Relaxed crystal structures

Ag8Zn16B8O31Se (Cm), relaxed in r2SCANh:
{"group": "Cm", "cell": {"a": 13.538, "b": 13.544, "c": 9.916, "beta": 131.89}, "sites": [["Ag", "2a", 0, 0, 0], ["Ag", "2a", 0.0086, 0, 0.508], ["Ag", "2a", 0.4839, 0, 0.5174], ["Ag", "2a", 0.5029, 0, 0.0122], ["Ag", "4b", 0.245, 0.2552, 0.5016], ["Ag", "4b", 0.2453, 0.2572, 0.9946], ["Zn", "4b", 0.014, 0.1279, 0.7637], ["Zn", "4b", 0.2486, 0.1275, 0.2506], ["Zn", "4b", 0.25, 0.3756, 0.7515], ["Zn", "4b", 0.252, 0.125, 0.7509], ["Zn", "4b", 0.2521, 0.3746, 0.2586], ["Zn", "4b", 0.473, 0.1442, 0.2173], ["Zn", "4b", 0.4978, 0.1244, 0.7505], ["Zn", "4b", 0.4978, 0.3788, 0.2481], ["B", "2a", 0.2432, 0, 0.9919], ["B", "2a", 0.2476, 0, 0.498], ["B", "2a", 0.7486, 0, 0.0023], ["B", "2a", 0.7876, 0, 0.5387], ["B", "4b", 0.0016, 0.2489, 0.0002], ["B", "4b", 0.0029, 0.2478, 0.5061], ["O", "2a", 0.099, 0, 0.8735], ["O", "2a", 0.1015, 0, 0.3828], ["O", "2a", 0.2706, 0, 0.3718], ["O", "2a", 0.2799, 0, 0.8798], ["O", "2a", 0.601, 0, 0.8855], ["O", "2a", 0.7782, 0, 0.8829], ["O", "2a", 0.7984, 0, 0.4025], ["O", "4b", 0.0276, 0.2442, 0.3803], ["O", "4b", 0.0293, 0.2513, 0.8798], ["O", "4b", 0.0585, 0.1595, 0.1173], ["O", "4b", 0.0622, 0.3357, 0.1208], ["O", "4b", 0.064, 0.1595, 0.623], ["O", "4b", 0.0651, 0.3345, 0.6286], ["O", "4b", 0.2942, 0.0921, 0.1034], ["O", "4b", 0.3085, 0.4118, 0.1225], ["O", "4b", 0.3085, 0.0892, 0.616], ["O", "4b", 0.3318, 0.4109, 0.6449], ["O", "4b", 0.354, 0.2494, 0.8844], ["O", "4b", 0.355, 0.2502, 0.3906], ["Se", "2a", 0.5831, 0, 0.3814]]}

Ag8CdZn15B8O32 (I-4), relaxed in r2SCANh:
{"group": "I-4", "cell": {"a": 9.526, "c": 14.703}, "sites": [["Ag", "8g", 0.0001, 0.2503, 0.375], ["Ag", "8g", 0.0018, 0.252, 0.8739], ["Cd", "2a", 0, 0, 0], ["Zn", "2b", 0, 0, 0.5], ["Zn", "2c", 0, 0.5, 0.25], ["Zn", "2d", 0, 0.5, 0.75], ["Zn", "4e", 0, 0, 0.2498], ["Zn", "4f", 0, 0.5, 0.5008], ["Zn", "8g", 0.2445, 0.2474, 0.4979], ["Zn", "8g", 0.2478, 0.7508, 0.2493], ["B", "8g", 0.0005, 0.7508, 0.6263], ["B", "8g", 0.0052, 0.2539, 0.1266], ["O", "8g", 0.0861, 0.6602, 0.0656], ["O", "8g", 0.0856, 0.839, 0.1833], ["O", "8g", 0.0875, 0.1595, 0.5663], ["O", "8g", 0.0887, 0.3375, 0.686], ["O", "8g", 0.0887, 0.6614, 0.5666], ["O", "8g", 0.0897, 0.3427, 0.1877], ["O", "8g", 0.0902, 0.8394, 0.6854], ["O", "8g", 0.1024, 0.1716, 0.0704]]}

Ag7Zn16InB8O32 (I-42m), relaxed in r2SCANh:
{"group": "I-42m", "cell": {"a": 9.535, "c": 14.647}, "sites": [["Ag", "2a", 0, 0, 0], ["Ag", "4c", 0, 0.5, 0], ["Ag", "8i", 0.2498, 0.2498, 0.2503], ["Zn", "16j", 0.0003, 0.2534, 0.3731], ["Zn", "16j", 0.0008, 0.2491, 0.8755], ["In", "2b", 0, 0, 0.5], ["B", "4d", 0, 0.5, 0.25], ["B", "4e", 0, 0, 0.2499], ["B", "8i", 0.2485, 0.2485, 0.0011], ["O", "8i", 0.0893, 0.0893, 0.3097], ["O", "8i", 0.0891, 0.0891, 0.8092], ["O", "8i", 0.1588, 0.1588, 0.0592], ["O", "8i", 0.1647, 0.1647, 0.564], ["O", "16j", 0.0873, 0.4097, 0.1905], ["O", "16j", 0.161, 0.3388, 0.4411]]}

Ag8Zn16Po(BO4)7(BO3) (Cm), no spin, relaxed in r2SCANh:
{"group": "Cm", "cell": {"a": 13.612, "b": 13.619, "c": 9.916, "beta": 131.65}, "sites": [["Ag", "2a", 0, 0, 0], ["Ag", "2a", 0.01, 0, 0.5099], ["Ag", "2a", 0.479, 0, 0.5364], ["Ag", "2a", 0.5004, 0, 0.0126], ["Ag", "4b", 0.2402, 0.2582, 0.4998], ["Ag", "4b", 0.2373, 0.2617, 0.9908], ["Zn", "4b", 0.0166, 0.1287, 0.7657], ["Zn", "4b", 0.2478, 0.1274, 0.2503], ["Zn", "4b", 0.2501, 0.3754, 0.7551], ["Zn", "4b", 0.2503, 0.1254, 0.7494], ["Zn", "4b", 0.2529, 0.3744, 0.2633], ["Zn", "4b", 0.4577, 0.1555, 0.1951], ["Zn", "4b", 0.4942, 0.1258, 0.7507], ["Zn", "4b", 0.4958, 0.3805, 0.2472], ["B", "2a", 0.2371, 0, 0.9841], ["B", "2a", 0.2442, 0, 0.4956], ["B", "2a", 0.7468, 0, 0.0035], ["B", "2a", 0.8001, 0, 0.5536], ["B", "4b", 0.0017, 0.2478, 0.001], ["B", "4b", 0.0023, 0.2473, 0.507], ["O", "2a", 0.095, 0, 0.8662], ["O", "2a", 0.0999, 0, 0.3831], ["O", "2a", 0.2646, 0, 0.3668], ["O", "2a", 0.2764, 0, 0.8751], ["O", "2a", 0.5994, 0, 0.8868], ["O", "2a", 0.7772, 0, 0.8852], ["O", "2a", 0.8051, 0, 0.4123], ["O", "4b", 0.0246, 0.242, 0.3778], ["O", "4b", 0.0239, 0.2505, 0.8753], ["O", "4b", 0.0571, 0.1584, 0.1163], ["O", "4b", 0.0644, 0.3333, 0.1213], ["O", "4b", 0.064, 0.1594, 0.6227], ["O", "4b", 0.0662, 0.3326, 0.6323], ["O", "4b", 0.2843, 0.0938, 0.092], ["O", "4b", 0.3068, 0.4124, 0.1239], ["O", "4b", 0.3057, 0.0893, 0.6134], ["O", "4b", 0.3379, 0.4109, 0.6548], ["O", "4b", 0.3547, 0.2483, 0.8911], ["O", "4b", 0.3553, 0.2496, 0.3939], ["Po", "2a", 0.5723, 0, 0.3761]]}

Ag7Zn16AuB8O32 (I-42m), no spin, relaxed in r2SCANh:
{"group": "I-42m", "cell": {"a": 9.472, "c": 14.75}, "sites": [["Ag", "2a", 0, 0, 0], ["Ag", "4c", 0, 0.5, 0], ["Ag", "8i", 0.2518, 0.2518, 0.2494], ["Zn", "16j", 0.0016, 0.2482, 0.3742], ["Zn", "16j", -0.0005, 0.2512, 0.8755], ["Au", "2b", 0, 0, 0.5], ["B", "4d", 0, 0.5, 0.25], ["B", "4e", 0, 0, 0.2472], ["B", "8i", 0.2499, 0.2499, -0.0002], ["O", "8i", 0.0898, 0.0898, 0.306], ["O", "8i", 0.0894, 0.0894, 0.8119], ["O", "8i", 0.1608, 0.1608, 0.059], ["O", "8i", 0.1616, 0.1616, 0.5608], ["O", "16j", 0.0898, 0.4113, 0.1905], ["O", "16j", 0.1601, 0.3387, 0.4406]]}

Ag8HgZn15B8O32 (I-4), relaxed in r2SCANh:
{"group": "I-4", "cell": {"a": 9.534, "c": 14.721}, "sites": [["Ag", "8g", 0.0004, 0.2497, 0.3749], ["Ag", "8g", 0.0039, 0.2509, 0.8742], ["Hg", "2a", 0, 0, 0], ["Zn", "2b", 0, 0, 0.5], ["Zn", "2c", 0, 0.5, 0.25], ["Zn", "2d", 0, 0.5, 0.75], ["Zn", "4e", 0, 0, 0.2498], ["Zn", "4f", 0, 0.5, 0.5007], ["Zn", "8g", 0.2432, 0.2469, 0.4973], ["Zn", "8g", 0.2481, 0.7509, 0.2498], ["B", "8g", 0.0003, 0.7505, 0.6264], ["B", "8g", 0.0055, 0.2552, 0.1275], ["O", "8g", 0.0847, 0.8379, 0.1841], ["O", "8g", 0.0857, 0.6602, 0.0658], ["O", "8g", 0.0872, 0.1593, 0.5665], ["O", "8g", 0.0885, 0.6614, 0.5666], ["O", "8g", 0.0891, 0.338, 0.6856], ["O", "8g", 0.09, 0.3439, 0.1882], ["O", "8g", 0.0899, 0.8389, 0.6857], ["O", "8g", 0.1057, 0.1749, 0.0723]]}

Ag8MgZn15B8O32 (I-4), relaxed in r2SCANh:
{"group": "I-4", "cell": {"a": 9.49, "c": 14.661}, "sites": [["Ag", "8g", 0.0005, 0.2505, 0.3752], ["Ag", "8g", 0.0019, 0.2514, 0.8742], ["Mg", "2a", 0, 0, 0], ["Zn", "2b", 0, 0, 0.5], ["Zn", "2c", 0, 0.5, 0.25], ["Zn", "2d", 0, 0.5, 0.75], ["Zn", "4e", 0, 0, 0.2502], ["Zn", "4f", 0, 0.5, 0.5002], ["Zn", "8g", 0.2491, 0.2499, 0.2494], ["Zn", "8g", 0.2498, 0.2499, 0.9999], ["B", "8g", 0.0004, 0.2497, 0.6251], ["B", "8g", 0.001, 0.7501, 0.1246], ["O", "8g", 0.0891, 0.1599, 0.1838], ["O", "8g", 0.0888, 0.3395, 0.0654], ["O", "8g", 0.0892, 0.6609, 0.1849], ["O", "8g", 0.0887, 0.6616, 0.6852], ["O", "8g", 0.0891, 0.8391, 0.5654], ["O", "8g", 0.0891, 0.8396, 0.065], ["O", "8g", 0.0898, 0.1602, 0.6844], ["O", "8g", 0.0896, 0.3393, 0.5658]]}

Ag7CuZn16B8O32 (I-42m), relaxed in r2SCANh:
{"group": "I-42m", "cell": {"a": 9.425, "c": 14.764}, "sites": [["Ag", "2a", 0, 0, 0], ["Ag", "4c", 0, 0.5, 0], ["Ag", "8i", 0.2483, 0.2483, 0.2501], ["Cu", "2b", 0, 0, 0.5], ["Zn", "16j", 0.0007, 0.2462, 0.3753], ["Zn", "16j", 0.0013, 0.2518, 0.8757], ["B", "4d", 0, 0.5, 0.25], ["B", "4e", 0, 0, 0.2472], ["B", "8i", 0.2466, 0.2466, 0.502], ["O", "8i", 0.0892, 0.0892, 0.1875], ["O", "8i", 0.0894, 0.0894, 0.6935], ["O", "8i", 0.1519, 0.1519, 0.4472], ["O", "8i", 0.1656, 0.1656, 0.9402], ["O", "16j", 0.0882, 0.409, 0.3095], ["O", "16j", 0.1593, 0.3386, 0.5606]]}

Ag8Zn16B8O31Te (Cm), relaxed in r2SCANh:
{"group": "Cm", "cell": {"a": 13.582, "b": 13.602, "c": 9.916, "beta": 131.7}, "sites": [["Ag", "2a", 0, 0, 0], ["Ag", "2a", 0.0101, 0, 0.5098], ["Ag", "2a", 0.4814, 0, 0.5312], ["Ag", "2a", 0.5021, 0, 0.0148], ["Ag", "4b", 0.2403, 0.2603, 0.9923], ["Ag", "4b", 0.2422, 0.2572, 0.5012], ["Zn", "4b", 0.0159, 0.1283, 0.7654], ["Zn", "4b", 0.2482, 0.1274, 0.2508], ["Zn", "4b", 0.2503, 0.3754, 0.7544], ["Zn", "4b", 0.2512, 0.1252, 0.7504], ["Zn", "4b", 0.2529, 0.3745, 0.2624], ["Zn", "4b", 0.4627, 0.1522, 0.2028], ["Zn", "4b", 0.4958, 0.1253, 0.7513], ["Zn", "4b", 0.4966, 0.3801, 0.2479], ["B", "2a", 0.2391, 0, 0.9869], ["B", "2a", 0.2458, 0, 0.497], ["B", "2a", 0.7475, 0, 0.0035], ["B", "2a", 0.7955, 0, 0.5487], ["B", "4b", 0.0018, 0.2481, 0.0009], ["B", "4b", 0.0028, 0.2473, 0.5075], ["O", "2a", 0.0964, 0, 0.8687], ["O", "2a", 0.1008, 0, 0.3834], ["O", "2a", 0.2673, 0, 0.3694], ["O", "2a", 0.2779, 0, 0.8772], ["O", "2a", 0.6, 0, 0.8869], ["O", "2a", 0.7775, 0, 0.8848], ["O", "2a", 0.8036, 0, 0.4099], ["O", "4b", 0.0259, 0.2424, 0.3794], ["O", "4b", 0.0261, 0.2507, 0.8773], ["O", "4b", 0.0576, 0.1586, 0.1168], ["O", "4b", 0.0642, 0.1593, 0.6233], ["O", "4b", 0.0638, 0.3338, 0.1213], ["O", "4b", 0.0662, 0.333, 0.632], ["O", "4b", 0.2873, 0.0933, 0.0957], ["O", "4b", 0.307, 0.0892, 0.6148], ["O", "4b", 0.3075, 0.4122, 0.1238], ["O", "4b", 0.3363, 0.4109, 0.6522], ["O", "4b", 0.3546, 0.2487, 0.8887], ["O", "4b", 0.3554, 0.2498, 0.3933], ["Te", "2a", 0.5752, 0, 0.3776]]}

TlAg7Zn16B8O32 (I-42m), relaxed in r2SCANh:
{"group": "I-42m", "cell": {"a": 9.561, "c": 14.574}, "sites": [["Tl", "2a", 0, 0, 0], ["Ag", "2b", 0, 0, 0.5], ["Ag", "4c", 0, 0.5, 0], ["Ag", "8i", 0.2492, 0.2492, 0.2496], ["Zn", "16j", 0.0001, 0.254, 0.1272], ["Zn", "16j", 0.0018, 0.2489, 0.6243], ["B", "4d", 0, 0.5, 0.25], ["B", "4e", 0, 0, 0.2496], ["B", "8i", 0.2477, 0.2477, 0.4971], ["O", "8i", 0.0892, 0.0892, 0.1897], ["O", "8i", 0.0892, 0.0892, 0.6912], ["O", "8i", 0.1567, 0.1567, 0.441], ["O", "8i", 0.1692, 0.1692, 0.9314], ["O", "16j", 0.0864, 0.4092, 0.3097], ["O", "16j", 0.1607, 0.3381, 0.058]]}
